Relaxed structures: GaN/Al0.8125Ga0.1875N on GaN(0001)

Each layer is strained to the substrate's lattice, and an alloy is one quasirandom cell.

A superlattice of the two layers (Al21Ga27N48), relaxed in r2SCAN:
96
Lattice="6.364 0 0 -3.182 5.5114 0 0 0 30.4145" pbc="T T T"
N 0.001 1.838 0.635
N 3.182 1.837 0.633
N -1.59 4.593 0.635
N 1.59 4.592 0.632
Ga 1.592 0.919 1.277
Ga 4.773 0.918 1.274
Ga 0.001 3.675 1.277
Ga 3.182 3.674 1.274
N 1.591 0.919 3.239
N 4.773 0.919 3.238
N 0 3.675 3.24
N 3.182 3.675 3.238
Ga 0 1.837 3.869
Ga 3.182 1.837 3.868
Ga -1.591 4.593 3.869
Ga 1.591 4.593 3.869
N 0 1.837 5.833
N 3.182 1.837 5.833
N -1.591 4.593 5.833
N 1.591 4.593 5.833
Ga 1.591 0.919 6.463
Ga 4.773 0.919 6.464
Ga 0 3.674 6.463
Ga 3.182 3.674 6.464
N 1.591 0.919 8.428
N 4.773 0.919 8.428
N 0 3.674 8.427
N 3.182 3.674 8.428
Ga 0 1.837 9.058
Ga 3.182 1.837 9.058
Ga -1.591 4.593 9.058
Ga 1.591 4.593 9.058
N 0 1.837 11.021
N 3.182 1.837 11.022
N -1.591 4.593 11.022
N 1.591 4.593 11.022
Ga 1.591 0.918 11.651
Ga 4.773 0.919 11.651
Ga 0 3.674 11.651
Ga 3.182 3.675 11.651
N 1.591 0.918 13.615
N 4.773 0.918 13.615
N 0 3.674 13.615
N 3.182 3.674 13.615
Ga 0 1.837 14.247
Ga 3.182 1.837 14.245
Ga -1.591 4.593 14.247
Ga 1.591 4.593 14.246
N -0.001 1.837 16.215
N 3.182 1.837 16.212
N -1.591 4.592 16.215
N 1.59 4.592 16.216
Al 1.592 0.919 16.767
Al 4.771 0.919 16.768
Al 0 3.674 16.771
Al 3.181 3.672 16.768
N 1.593 0.919 18.657
N 4.77 0.919 18.661
N -0.001 3.674 18.665
N 3.181 3.671 18.661
Al 0 1.834 19.223
Al 3.18 1.836 19.233
Al -1.594 4.595 19.223
Al 1.592 4.593 19.226
N 0.001 1.796 21.11
N 3.179 1.835 21.134
N -1.626 4.614 21.11
N 1.623 4.611 21.118
Al 1.588 0.917 21.704
Al 4.774 0.92 21.695
Ga -0.004 3.672 21.71
Al 3.184 3.675 21.695
N 1.555 0.898 23.607
N 4.809 0.94 23.588
N 3.219 3.695 23.588
N -0.035 3.654 23.666
Al 0.002 1.831 24.213
Ga 3.182 1.837 24.206
Al -1.596 4.597 24.213
Ga 1.598 4.597 24.216
N 0 1.833 26.114
N -1.594 4.595 26.114
N 3.183 1.837 26.166
N 1.594 4.595 26.172
Al 1.586 0.916 26.698
Al 4.779 0.922 26.709
Al -0.006 3.671 26.691
Al 3.188 3.677 26.709
N 1.589 0.917 28.59
N 4.776 0.921 28.597
N -0.003 3.673 28.587
N 3.185 3.675 28.597
Al 0.001 1.838 29.159
Al 3.182 1.837 29.155
Al -1.59 4.593 29.159
Al 1.59 4.592 29.152
